Relaxed structures from a DFT study of interstitial H near the interface of ZrO2/SiO2 on Si(001)

They can include metastable forms and reference structures, such as a clean host or a free molecule. Learned potentials proposed many of the starting structures, and made any amorphous part.

A periodic cell (H5O130Si122Zr33, net moment 1 μB), relaxed in r2SCAN:
290
Lattice="10.8885 0 0 0 10.8885 0 1.0815 -0.3679 38.1182" pbc="T T T"
O 2.857 2.749 0.158
O 8.32 8.13 0.22
Si 4.038 3.872 0.31
Si 9.461 9.288 0.303
Si 1.597 1.751 0.441
Si 2.003 7.062 0.414
Si 4.102 9.4 0.449
Si 7.202 6.989 0.527
Si 7.514 1.816 0.599
Si 9.185 3.596 0.636
Si 2.827 0.069 1.642
Si 0.243 8.165 1.578
Si 5.676 2.798 1.681
Si 8.483 0.039 1.751
Si 8.31 5.403 1.828
Si 3.033 5.477 1.752
Si 5.634 8.212 1.776
Si 0.106 2.78 1.881
Si 4.271 1.396 3.007
Si 9.784 6.813 3.033
Si 1.531 9.551 3.033
Si 1.562 4.174 3.104
Si 7.033 9.591 3.083
Si 9.786 1.315 3.228
Si 6.926 4.122 3.191
Si 4.343 6.821 3.163
Si 5.627 0.046 4.419
Si 2.929 2.756 4.411
Si 2.913 8.209 4.421
Si 8.404 8.185 4.406
Si 0.257 -0.033 4.53
Si 8.349 2.726 4.475
Si 0.215 5.509 4.474
Si 5.646 5.484 4.57
Si 1.607 1.391 5.828
Si 6.98 1.382 5.819
Si 4.25 4.098 5.84
Si 9.73 4.114 5.811
Si 1.568 6.865 5.819
Si 7.058 6.855 5.843
Si 9.735 9.517 5.834
Si 4.283 9.562 5.802
Si 2.951 0.036 7.201
Si 8.36 0.015 7.15
Si 5.635 2.747 7.176
Si 0.211 2.751 7.165
Si 2.909 5.491 7.171
Si 8.391 5.47 7.204
Si 0.205 8.177 7.201
Si 5.66 8.21 7.174
Si 9.713 1.386 8.51
Si 1.556 4.136 8.528
Si 6.993 4.102 8.538
Si 4.292 6.831 8.531
Si 1.57 9.545 8.541
Si 7.024 9.566 8.543
Si 4.314 1.398 8.567
Si 9.741 6.831 8.58
Si 5.69 0.038 9.908
Si 11.052 0.006 9.854
Si 8.341 2.725 9.884
Si 2.948 2.805 9.865
Si 5.644 5.467 9.898
Si 11.096 5.464 9.92
Si 2.954 8.199 9.894
Si 8.364 8.202 9.916
Si 1.565 1.393 11.102
Si 9.676 4.104 11.224
Si 4.355 9.547 11.245
Si 7.025 1.375 11.325
Si 4.306 4.123 11.304
Si 1.585 6.84 11.255
Si 6.986 6.837 11.26
Si 9.697 9.58 11.297
Si 2.968 0.105 12.424
Si 11.052 2.667 12.429
Si 2.966 5.538 12.641
Si 8.337 5.475 12.587
Si 11.115 8.225 12.582
Si 8.324 -0.015 12.741
Si 5.653 2.736 12.669
Si 5.678 8.197 12.66
Si 1.545 4.007 13.717
Si 1.672 9.635 13.776
Si 9.711 6.884 13.914
Si 4.269 1.325 13.963
Si 9.818 1.346 13.958
Si 6.967 4.154 14.029
Si 4.251 6.95 14.085
Si 6.993 9.492 14.192
Si 11.031 5.312 14.965
Si 2.625 2.513 15.108
Si 8.625 2.936 15.14
Si 0.567 0.193 15.206
Si 3.279 8.794 15.24
Si 5.837 5.787 15.342
Si 5.083 10.413 15.26
Si 8.23 7.864 15.479
O 1.565 1.402 15.683
O 9.772 4.237 15.73
O 7.096 6.731 15.806
H 0.862 5.858 16.137
O 3.057 3.346 16.441
H 9.376 4.78 16.445
O 8.186 2.24 16.547
O 11.189 10.241 16.6
H 5.367 -0.035 16.658
O 2.487 8.641 16.71
O 5.12 5.414 16.764
O 8.91 8.098 16.975
Si 1.283 9.348 17.555
Si 2.607 3.382 17.991
O 6.511 3.59 17.961
O 10.004 5.886 17.967
Si 7.877 2.736 18.061
O 1.089 4.007 18.129
Si 5.321 4.671 18.171
Si 9.783 7.503 18.209
O 11.233 8.213 18.24
O 9.263 3.49 18.513
O 2.659 1.896 18.598
O 3.846 4.194 18.681
Si 10.537 4.514 18.717
O 1.954 10.248 18.724
O 7.489 1.518 19.013
O 5.928 5.607 19.347
Si 2.06 0.748 19.551
O 9.021 7.718 19.651
O 11.452 1.26 19.943
O 6.645 10.115 20.024
Si 7.537 0.567 20.31
O 10.738 4.816 20.27
O 9.124 0.25 20.507
O 2.943 0.57 20.891
Si 6.385 5.217 20.856
Si 10.392 1.026 21.118
O 7.838 4.565 21.099
Si 9.211 8.008 21.247
Zr 5.972 8.831 21.359
O 5.311 4.162 21.497
O 6.368 6.678 21.574
O 10.404 8.961 21.58
O 7.074 1.242 21.695
O 3.276 5.757 21.743
O 10.034 2.424 21.924
Zr 9.721 4.476 21.893
O 4.125 8.24 21.956
O 9.335 6.616 22.125
O 7.87 8.612 22.055
O 2.877 3.144 22.205
Si 3.918 4.363 22.262
O 1.538 7.652 22.25
O 11.04 0.283 22.409
Si 3.018 7.174 22.464
O 5.341 10.326 22.637
Zr 3.176 1.026 22.812
O 11.313 4.818 23.209
Zr 0.681 9.218 23.188
Zr 7.592 6.662 23.401
O 2.57 9.957 23.36
Zr 6.596 0.874 23.607
O 4.905 1.973 23.675
O 1.624 1.807 23.813
O 3.876 4.586 23.918
O 6.482 5.033 23.925
O 8.873 4.882 23.995
Zr 10.443 1.536 24.055
O 8.426 2.011 24.076
O 3.349 7.198 24.131
O 5.891 7.642 24.122
Zr 1.868 3.828 24.23
Zr 4.432 9.214 24.225
Zr 10.437 6.028 24.83
O 11.47 7.838 24.777
O 10.647 10.606 24.842
O 8.738 7.472 24.868
O 6.254 10.16 24.959
Zr 7.531 3.633 25.142
Zr 5.038 5.947 25.091
O 3.732 0.314 25.172
O 11 3.094 25.338
O 6.603 1.69 25.637
O 1.393 5.472 25.564
Zr 4.55 2.213 25.832
O 2.723 3.029 25.992
O 5.603 4.024 26.05
Zr 2.146 7.312 26.14
O 3.734 8.754 26.139
O 6.713 6.282 26.441
O 3.769 6.024 26.641
O 8.602 9.778 26.622
O 9.789 6.006 26.709
Zr 6.804 -0.219 26.862
Zr 8.306 7.603 26.888
Zr 10.523 10.415 26.923
O 1.485 0.792 26.999
O 8.014 3.758 27.046
O 1.301 9.132 27.009
Zr 3.046 10.466 27.032
O 9.936 1.47 27.146
Zr 0.949 2.743 27.253
O 4.734 0.883 27.466
O 6.486 8.839 27.695
Zr 6.513 4.918 28.029
O 9.993 7.975 28.128
O 1.88 6.857 28.195
O 7.288 1.135 28.321
O 10.41 3.94 28.333
O 2.268 3.758 28.455
Zr 8.914 2.49 28.56
O 4.919 3.665 28.591
Zr 3.37 5.471 28.651
O 8.038 6.203 28.685
Zr 9.977 5.889 28.897
O 5.222 6.396 29
O 2.83 9.667 29.011
O 10.628 10.353 29.035
Zr 0.858 8.534 29.141
Zr 5.619 1.872 29.372
O 0.875 1.892 29.528
O 7.315 3.472 29.567
Zr 5.787 8.34 29.557
O 5.422 10.513 29.84
O 3.721 1.511 30.034
O 11.055 6.988 30.284
Zr 2.338 2.97 30.377
O 9.246 1.865 30.468
O 2.865 5.12 30.536
O 7.404 8.226 30.562
Zr 3.598 10.364 30.698
Zr 10.893 0.498 30.779
O 9.565 4.666 30.922
O 4.441 8.492 31.092
O 0.983 9.397 31.058
O 5.853 2.507 31.429
Zr 7.929 3.261 31.593
O 1.955 0.906 31.796
O 1.057 3.696 31.876
Si 7.712 8.428 32.137
O 3.528 3.404 32.243
Si 10.584 4.527 32.16
O 7.075 4.963 32.261
O 9.179 7.883 32.408
Zr 11.178 7.922 32.353
O 9.876 0.078 32.482
O 2.426 7.235 32.458
O 7.447 9.973 32.514
Si 4.843 2.614 32.708
Zr 2.532 5.199 32.672
O 7.82 1.722 32.835
O 11.232 5.852 32.806
O 3.187 9.864 32.9
O 6.518 7.606 32.961
Si 8.404 0.254 33.132
O 4.264 1.135 33.083
Si 2.746 0.509 33.185
O 4.741 5.957 33.18
Zr 4.082 7.99 33.193
O 9.763 3.63 33.276
Si 6.389 5.956 33.302
O 5.449 3.327 34.044
O 11.199 8.751 34.156
O 1.922 0.81 34.505
O 2.417 5.227 34.634
O 7.202 5.844 34.709
O 8.259 0.08 34.754
Si 9.986 3.463 34.935
O 3.405 7.631 35.039
O 11.511 2.907 35.274
O 9.253 7.49 35.447
O 8.79 2.528 35.452
O 3.488 2.562 35.522
O 9.645 4.935 35.499
Si 1.958 1.977 35.644
Si 5.117 2.814 35.576
Si 10.745 8.165 35.587
O 6.202 1.586 35.723
Si 8.49 6.078 35.687
Si 2.425 6.472 35.669
Si 7.815 1.262 35.767
O 11.81 7.003 35.949
O 5.442 3.821 36.819
O 10.8 9.249 36.822
O 1.869 1.283 37.105
O 2.856 5.898 37.124
O 7.861 6.014 37.182
O 8.164 0.803 37.265
H 10.748 3.647 37.422
H 5.831 9.602 37.354
O 4.103 7.895 38.085

A periodic cell (H5O130Si122Zr33, charge +1), relaxed in HSE06:
290
Lattice="10.8885 0 0 0 10.8885 0 1.0815 -0.3679 38.1182" pbc="T T T"
O 2.857 2.727 0.194
Si 4.034 3.85 0.304
O 8.319 8.119 0.256
Si 9.463 9.269 0.292
Si 1.595 1.728 0.433
Si 2.005 7.052 0.389
Si 4.103 9.392 0.448
Si 7.201 6.975 0.52
Si 7.51 1.8 0.59
Si 9.176 3.576 0.641
Si 2.825 0.055 1.641
Si 0.243 8.145 1.564
Si 8.48 0.02 1.735
Si 5.672 2.78 1.675
Si 3.027 5.462 1.733
Si 8.303 5.386 1.824
Si 5.631 8.195 1.767
Si 0.101 2.758 1.872
Si 4.269 1.38 2.997
Si 9.783 6.795 3.016
Si 1.526 9.531 3.018
Si 1.558 4.159 3.083
Si 4.336 6.802 3.145
Si 7.031 9.575 3.066
Si 9.78 1.294 3.212
Si 6.919 4.104 3.178
Si 5.625 0.028 4.401
Si 2.924 2.741 4.391
Si 2.908 8.19 4.401
Si 8.401 8.167 4.384
Si 8.343 2.707 4.453
Si 0.211 5.488 4.455
Si 0.251 10.835 4.51
Si 5.638 5.467 4.552
Si 1.6 1.374 5.8
Si 6.976 1.363 5.797
Si 4.244 4.082 5.818
Si 9.725 4.093 5.785
Si 1.563 6.847 5.797
Si 7.052 6.838 5.817
Si 4.279 9.544 5.777
Si 9.73 9.497 5.812
Si 8.356 -0.004 7.127
Si 5.631 2.731 7.15
Si 11.09 2.727 7.138
Si 2.904 5.474 7.148
Si 5.655 8.192 7.148
Si 2.943 0.019 7.171
Si 8.387 5.452 7.175
Si 11.089 8.16 7.18
Si 4.306 1.381 8.533
Si 9.71 1.359 8.488
Si 1.543 4.119 8.493
Si 6.992 4.085 8.507
Si 4.286 6.815 8.505
Si 1.563 9.532 8.515
Si 7.021 9.546 8.515
Si 9.736 6.81 8.552
Si 11.046 -0.021 9.846
Si 2.929 2.784 9.829
Si 5.683 0.021 9.875
Si 8.339 2.707 9.858
Si 11.093 5.447 9.897
Si 5.643 5.45 9.868
Si 2.945 8.185 9.873
Si 8.36 8.18 9.894
Si 1.558 1.377 11.085
Si 9.684 4.074 11.2
Si 1.572 6.83 11.233
Si 6.976 6.822 11.24
Si 4.352 9.537 11.214
Si 7.016 1.359 11.288
Si 4.274 4.124 11.252
Si 9.696 9.539 11.29
Si 2.963 0.085 12.416
Si 11.078 2.674 12.445
Si 5.594 2.699 12.611
Si 2.956 5.534 12.621
Si 8.373 5.481 12.576
Si 11.1 8.174 12.605
Si 8.289 -0.052 12.714
Si 5.678 8.19 12.658
Si 1.543 4.051 13.735
Si 1.685 9.594 13.762
Si 9.845 1.248 13.888
Si 6.795 4.277 13.865
Si 4.254 1.307 13.963
Si 9.731 6.821 13.982
Si 4.222 6.961 14.072
Si 6.996 9.472 14.197
H 7.601 3.321 14.825
Si 2.618 2.53 15.108
Si 10.965 5.196 15.1
Si 0.598 0.154 15.187
Si 3.277 8.798 15.263
Si 5.096 10.41 15.27
Si 9.024 2.742 15.407
Si 5.789 5.838 15.367
Si 8.244 7.846 15.519
O 1.534 1.417 15.613
O 9.868 4.072 15.705
O 7.062 6.755 15.782
H 0.848 5.803 16.201
O 3.034 3.331 16.449
O 11.223 10.255 16.592
H 5.376 -0.035 16.664
O 8.359 2.074 16.699
O 2.5 8.672 16.724
O 5.113 5.417 16.772
O 8.912 8.084 16.999
Si 1.3 9.38 17.589
O 6.579 3.585 17.792
Si 2.617 3.38 18.017
O 10.079 5.941 18.05
Si 7.925 2.75 18.135
O 1.118 4.03 18.162
Si 5.379 4.625 18.157
Si 9.8 7.525 18.261
O 11.232 8.272 18.256
O 2.656 1.895 18.611
O 9.281 3.525 18.575
O 3.909 4.145 18.66
O 1.98 10.277 18.74
Si 10.559 4.55 18.751
O 7.423 1.627 19.141
O 6.009 5.513 19.342
Si 2.074 0.766 19.599
O 9.029 7.775 19.681
O 0.575 1.261 19.98
O 6.645 10.149 20.071
O 10.758 4.797 20.313
Si 7.533 0.595 20.379
O 9.13 0.298 20.499
O 2.958 0.603 20.929
Si 6.401 5.211 20.892
Si 10.393 1.048 21.15
O 7.843 4.56 21.169
Si 9.21 8.024 21.287
Zr 5.978 8.853 21.404
O 5.296 4.191 21.525
O 6.377 6.692 21.558
O 10.393 8.973 21.644
O 7.105 1.227 21.785
O 3.265 5.784 21.769
Zr 9.734 4.492 21.929
O 4.139 8.257 21.94
O 10.041 2.439 21.962
O 9.327 6.619 22.136
O 7.867 8.61 22.088
O 2.882 3.172 22.254
Si 3.91 4.398 22.297
O 1.555 7.705 22.262
O 11.023 0.296 22.439
Si 3.027 7.212 22.476
O 5.369 10.32 22.694
Zr 3.169 1.056 22.861
Zr 0.696 9.244 23.219
O 11.3 4.825 23.252
Zr 7.591 6.676 23.418
O 2.587 9.983 23.378
Zr 6.592 0.878 23.675
O 4.899 1.971 23.71
O 1.613 1.835 23.819
O 3.867 4.628 23.946
O 6.483 5.062 23.943
O 8.87 4.905 24.023
Zr 10.443 1.561 24.077
O 8.426 2.03 24.126
O 3.359 7.243 24.141
O 5.89 7.657 24.127
Zr 1.867 3.849 24.27
Zr 4.433 9.238 24.262
O 11.471 7.856 24.785
Zr 10.434 6.051 24.851
O 8.732 7.471 24.886
O 10.65 10.642 24.864
O 6.238 10.177 25.021
Zr 5.045 5.967 25.107
O 3.722 0.336 25.2
Zr 7.521 3.654 25.154
O 11.019 3.094 25.367
O 1.39 5.504 25.572
O 6.592 1.709 25.663
Zr 4.551 2.222 25.859
O 2.725 3.04 26.004
O 5.601 4.043 26.052
Zr 2.148 7.334 26.151
O 3.718 8.784 26.158
O 6.709 6.298 26.456
O 3.765 6.052 26.641
O 8.61 9.789 26.649
O 9.792 6.025 26.722
Zr 6.813 -0.22 26.906
Zr 8.311 7.608 26.904
Zr 10.528 10.445 26.933
O 1.483 0.805 27.011
O 8.001 3.776 27.05
O 1.291 9.148 27.021
Zr 3.033 10.485 27.055
O 9.945 1.487 27.178
Zr 0.948 2.748 27.278
O 4.724 0.9 27.48
O 6.511 8.84 27.717
Zr 6.512 4.934 28.027
O 1.907 6.89 28.2
O 9.988 7.963 28.151
O 7.278 1.157 28.331
O 10.403 3.949 28.342
O 2.267 3.776 28.461
Zr 8.902 2.513 28.558
O 4.93 3.673 28.585
Zr 3.367 5.486 28.645
O 8.036 6.206 28.682
Zr 9.968 5.896 28.898
O 5.216 6.402 28.995
O 2.802 9.705 29.031
O 10.633 10.357 29.028
Zr 0.843 8.539 29.141
Zr 5.617 1.899 29.366
O 0.898 1.899 29.536
O 7.31 3.482 29.571
Zr 5.794 8.335 29.561
O 5.42 10.501 29.813
O 3.741 1.527 30.049
O 11.059 6.977 30.273
O 9.252 1.877 30.447
Zr 2.351 2.978 30.371
O 2.885 5.118 30.527
O 7.398 8.231 30.567
Zr 3.626 10.376 30.686
Zr 10.895 0.503 30.763
O 9.561 4.655 30.943
O 4.449 8.5 31.082
O 0.93 9.385 31.054
O 5.86 2.512 31.428
Zr 7.931 3.266 31.581
O 1.957 0.889 31.783
O 1.076 3.707 31.859
Si 7.722 8.436 32.134
O 3.532 3.415 32.235
Si 10.598 4.519 32.162
O 7.088 4.953 32.28
Zr 11.173 7.909 32.334
O 2.434 7.236 32.445
O 9.186 7.888 32.397
O 9.886 0.105 32.464
O 7.466 9.981 32.509
Zr 2.536 5.207 32.646
Si 4.84 2.617 32.696
O 7.837 1.735 32.823
O 11.249 5.848 32.791
O 3.21 9.866 32.881
O 6.534 7.612 32.961
Si 8.419 0.268 33.115
O 4.259 1.144 33.072
Si 2.75 0.503 33.168
O 4.758 5.974 33.167
Zr 4.083 7.987 33.166
O 9.806 3.621 33.292
Si 6.401 5.965 33.299
O 5.437 3.318 34.044
O 11.197 8.728 34.144
O 1.931 0.804 34.493
O 2.435 5.237 34.606
O 8.275 0.088 34.738
O 7.209 5.854 34.712
Si 10.008 3.454 34.942
O 3.424 7.64 35.02
O 11.527 2.896 35.305
O 3.499 2.535 35.544
O 8.818 2.517 35.465
O 9.647 4.918 35.515
O 9.271 7.47 35.463
Si 1.968 1.955 35.641
Si 5.122 2.796 35.568
Si 2.45 6.479 35.637
Si 10.761 8.148 35.574
O 6.22 1.584 35.716
Si 8.498 6.066 35.683
Si 7.831 1.259 35.753
O 11.839 7.007 35.948
O 5.439 3.791 36.827
O 10.802 9.225 36.822
O 1.882 1.252 37.103
O 2.88 5.903 37.099
O 7.867 6.007 37.181
O 8.162 0.799 37.259
H 10.742 3.634 37.433
H 5.835 9.598 37.359
O 4.098 7.896 38.102

A periodic cell (H5O130Si122Zr33, net moment 1 μB), relaxed in HSE06:
290
Lattice="10.8885 0 0 0 10.8885 0 1.0815 -0.3679 38.1182" pbc="T T T"
O 2.851 2.731 0.176
O 8.313 8.124 0.236
Si 4.03 3.853 0.308
Si 9.459 9.273 0.295
Si 1.594 1.732 0.438
Si 1.998 7.055 0.397
Si 7.197 6.982 0.522
Si 4.094 9.395 0.451
Si 7.505 1.804 0.599
Si 9.171 3.579 0.646
Si 2.82 0.059 1.645
Si 0.236 8.15 1.569
Si 8.475 0.023 1.74
Si 5.665 2.784 1.679
Si 3.022 5.465 1.737
Si 8.299 5.393 1.824
Si 5.626 8.2 1.769
Si 0.099 2.763 1.874
Si 4.262 1.386 3.004
Si 9.777 6.801 3.022
Si 1.52 9.538 3.023
Si 1.554 4.163 3.089
Si 4.333 6.807 3.148
Si 7.026 9.579 3.072
Si 9.776 1.299 3.215
Si 6.912 4.113 3.178
Si 5.62 0.033 4.405
Si 2.918 2.746 4.4
Si 8.336 2.716 4.449
Si 2.903 8.196 4.403
Si 8.395 8.172 4.393
Si 0.206 5.494 4.46
Si 0.246 10.842 4.516
Si 5.633 5.473 4.557
Si 1.594 1.379 5.81
Si 6.972 1.375 5.795
Si 4.239 4.089 5.826
Si 9.715 4.098 5.786
Si 7.045 6.844 5.827
Si 1.558 6.854 5.8
Si 4.273 9.55 5.782
Si 9.725 9.504 5.819
Si 8.351 0.011 7.126
Si 11.077 2.734 7.141
Si 2.94 0.024 7.18
Si 5.628 2.737 7.156
Si 2.897 5.482 7.153
Si 8.382 5.457 7.182
Si 5.648 8.201 7.157
Si 11.086 8.165 7.186
Si 4.302 1.389 8.539
Si 9.704 1.365 8.498
Si 1.526 4.129 8.49
Si 6.989 4.091 8.517
Si 4.282 6.819 8.513
Si 1.561 9.534 8.524
Si 7.014 9.568 8.512
Si 9.73 6.817 8.558
Si 2.918 2.8 9.819
Si 5.683 0.036 9.884
Si 11.043 -0.019 9.853
Si 8.338 2.714 9.872
Si 5.638 5.456 9.875
Si 11.083 5.451 9.905
Si 2.941 8.188 9.885
Si 8.351 8.2 9.883
Si 1.556 1.387 11.079
Si 9.682 4.081 11.221
Si 1.569 6.826 11.245
Si 6.979 6.833 11.227
Si 4.355 9.544 11.221
Si 7.018 1.365 11.308
Si 4.271 4.123 11.251
Si 9.693 9.539 11.294
Si 2.961 0.095 12.407
Si 11.075 2.664 12.449
Si 5.588 2.722 12.603
Si 2.967 5.535 12.626
Si 8.344 5.497 12.56
Si 11.092 8.168 12.613
Si 8.311 -0.04 12.721
Si 5.679 8.186 12.655
Si 1.544 4.047 13.729
Si 6.684 4.394 13.784
Si 1.684 9.598 13.75
Si 9.871 1.239 13.912
Si 4.264 1.311 13.947
Si 9.721 6.796 13.98
Si 4.223 6.971 14.076
Si 7.003 9.475 14.185
H 7.712 3.327 14.723
Si 2.626 2.523 15.093
Si 10.954 5.166 15.103
Si 0.613 0.152 15.173
Si 3.276 8.81 15.237
Si 5.1 10.414 15.252
Si 8.987 2.743 15.387
Si 5.783 5.853 15.354
Si 8.239 7.842 15.508
O 1.566 1.398 15.621
O 9.91 4.035 15.749
O 7.042 6.781 15.808
H 0.849 5.805 16.181
O 3.044 3.326 16.442
H 5.381 -0.026 16.646
O 11.228 10.254 16.588
O 8.407 2.043 16.728
O 2.511 8.675 16.715
O 5.119 5.409 16.77
O 8.919 8.081 16.995
Si 1.308 9.377 17.569
O 6.598 3.575 17.805
Si 2.634 3.375 18.003
Si 7.949 2.736 18.124
Si 5.394 4.613 18.139
O 10.09 5.94 18.059
O 1.137 4.026 18.177
Si 9.811 7.525 18.244
O 11.242 8.272 18.256
O 2.668 1.891 18.61
O 9.288 3.525 18.616
O 3.927 4.129 18.66
Si 10.571 4.543 18.741
O 1.98 10.266 18.742
O 7.437 1.633 19.159
O 6.013 5.503 19.341
Si 2.079 0.76 19.581
O 9.044 7.773 19.68
O 0.583 1.262 19.978
O 6.654 10.148 20.077
O 10.774 4.798 20.312
Si 7.545 0.596 20.378
O 9.138 0.285 20.517
O 2.957 0.599 20.924
Si 6.396 5.203 20.884
Si 10.406 1.044 21.146
O 7.84 4.569 21.198
Si 9.216 8.016 21.28
Zr 5.984 8.843 21.389
O 5.296 4.182 21.529
O 6.363 6.683 21.56
O 10.385 8.973 21.666
O 7.115 1.22 21.791
O 3.268 5.783 21.773
Zr 9.745 4.49 21.907
O 10.048 2.431 21.968
O 4.144 8.258 21.971
O 9.339 6.615 22.141
O 7.864 8.592 22.082
O 2.876 3.171 22.254
Si 3.91 4.393 22.295
O 1.557 7.703 22.266
O 11.048 0.297 22.435
Si 3.028 7.207 22.483
O 5.383 10.307 22.69
Zr 3.163 1.052 22.845
Zr 0.699 9.244 23.221
O 11.3 4.82 23.255
Zr 7.59 6.655 23.403
O 2.592 9.983 23.383
Zr 6.593 0.87 23.669
O 4.896 1.96 23.704
O 1.619 1.834 23.826
O 3.869 4.618 23.947
O 8.87 4.898 24.03
O 6.482 5.048 23.95
Zr 10.446 1.562 24.066
O 8.429 2.023 24.132
O 3.356 7.231 24.149
O 5.893 7.639 24.136
Zr 1.868 3.846 24.27
Zr 4.439 9.225 24.251
Zr 10.432 6.049 24.843
O 11.469 7.855 24.789
O 8.724 7.461 24.88
O 10.649 10.642 24.861
O 6.239 10.167 25.02
Zr 5.046 5.958 25.11
O 3.726 0.33 25.209
Zr 7.526 3.647 25.154
O 11.019 3.087 25.369
O 1.386 5.501 25.573
O 6.591 1.702 25.661
Zr 4.549 2.214 25.849
O 2.726 3.038 26.008
O 5.603 4.035 26.061
Zr 2.148 7.33 26.149
O 3.717 8.777 26.155
O 6.706 6.295 26.463
O 3.764 6.045 26.644
O 8.611 9.785 26.648
O 9.789 6.024 26.718
Zr 6.815 -0.221 26.901
Zr 8.311 7.602 26.895
Zr 10.53 10.442 26.928
O 1.484 0.801 27.013
O 1.293 9.146 27.021
Zr 3.038 10.48 27.05
O 8.002 3.772 27.053
O 9.946 1.482 27.183
Zr 0.949 2.743 27.276
O 4.725 0.903 27.483
O 6.507 8.844 27.717
Zr 6.512 4.93 28.029
O 9.989 7.961 28.147
O 1.907 6.888 28.201
O 7.278 1.155 28.331
O 10.404 3.947 28.34
O 2.265 3.775 28.463
Zr 8.903 2.511 28.558
O 4.928 3.679 28.599
Zr 3.369 5.484 28.647
O 8.038 6.202 28.683
Zr 9.97 5.895 28.893
O 5.216 6.404 28.998
O 2.806 9.7 29.032
O 10.633 10.354 29.028
Zr 0.843 8.537 29.139
Zr 5.616 1.897 29.366
O 0.898 1.896 29.537
O 7.311 3.479 29.572
Zr 5.792 8.337 29.559
O 5.42 10.505 29.819
O 3.739 1.526 30.049
O 11.058 6.976 30.271
O 9.253 1.875 30.447
Zr 2.35 2.978 30.371
O 2.882 5.118 30.528
O 7.397 8.234 30.564
Zr 3.624 10.376 30.688
Zr 10.894 0.501 30.762
O 9.562 4.653 30.941
O 4.449 8.501 31.082
O 0.93 9.383 31.053
O 5.859 2.512 31.428
Zr 7.931 3.265 31.582
O 1.956 0.887 31.782
O 1.074 3.705 31.86
Si 7.722 8.434 32.133
O 3.531 3.414 32.234
Si 10.596 4.517 32.161
O 7.086 4.953 32.276
Zr 11.174 7.908 32.337
O 2.433 7.234 32.444
O 9.186 7.885 32.391
O 9.886 0.103 32.463
O 7.468 9.978 32.511
Zr 2.535 5.205 32.649
Si 4.84 2.617 32.697
O 7.836 1.732 32.819
O 11.249 5.846 32.788
O 3.208 9.865 32.882
O 6.534 7.611 32.958
Si 8.419 0.267 33.118
O 4.258 1.141 33.068
Si 2.748 0.502 33.169
O 4.757 5.973 33.165
Zr 4.082 7.986 33.168
O 9.802 3.622 33.29
Si 6.402 5.964 33.298
O 5.437 3.318 34.043
O 11.192 8.731 34.141
O 1.928 0.804 34.492
O 2.436 5.239 34.606
O 8.274 0.09 34.739
O 7.21 5.853 34.709
Si 10.006 3.456 34.944
O 3.422 7.64 35.017
O 11.526 2.896 35.297
O 3.496 2.535 35.533
O 8.812 2.52 35.456
O 9.646 4.922 35.51
O 9.268 7.473 35.453
Si 1.967 1.955 35.643
Si 5.12 2.797 35.571
Si 2.448 6.48 35.642
Si 10.757 8.152 35.575
O 6.217 1.584 35.711
Si 8.496 6.069 35.686
Si 7.829 1.261 35.758
O 11.834 7.006 35.935
O 5.437 3.794 36.823
O 10.803 9.227 36.819
O 1.881 1.252 37.1
O 2.874 5.908 37.101
O 7.863 6.011 37.178
O 8.162 0.805 37.26
H 10.726 3.626 37.43
H 5.819 9.6 37.357
O 4.089 7.899 38.098
